Relaxed surfaces of NiPt3H2 (R-3m)

Miller indices refer to the conventional cell with roughly a = 2.7 Å, c = 27.4 Å. A slab's termination, or an adsorbate's site, needn't be the most stable one. Unless it was free, the lattice is the bulk crystal's, which may come from another functional.

A (0001) slab (4 H, 2 Ni and 6 Pt atoms, net moment 1.8 μB), relaxed in r2SCAN with the first 6 atoms held:
12
Lattice="2.7734 0 0 -1.3867 2.4019 0 0 0 31.7563" pbc="T T F"
Pt 1.387 0.801 11.71
Pt 0 0 14.046
H 1.387 0.801 15.446
Ni 0 1.601 16.31
H 0 0 17.174
Pt 1.387 0.801 18.574
H 1.387 0.801 6.647
Ni 0 0 7.361
Pt 0 1.601 9.382
Pt 0 0 20.912
Pt 0 1.601 23.329
H 0 0 24.24
